Relaxed structures from a DFT study of gaseous InS; name: indium monosulfide

They can include metastable forms and fragments. An ion may have rearranged or come apart. Learned potentials proposed many of the starting structures.

The neutral form of InS (1 In and 1 S atoms, doublet), relaxed in ωB97X-D3(BJ):
2
pbc="F F F"
In 0.963 -0.223 -0.55
S -0.963 0.223 0.55

The cation of InS (1 In and 1 S atoms, charge +1, triplet), relaxed in ωB97X-D3(BJ):
2
pbc="F F F"
In 1.285 -0.308 -0.73
S -1.285 0.308 0.73

The anion of InS (1 In and 1 S atoms, charge -1, singlet), relaxed in ωB97X-D3(BJ):
2
pbc="F F F"
In 0.972 -0.211 -0.569
S -0.972 0.211 0.569
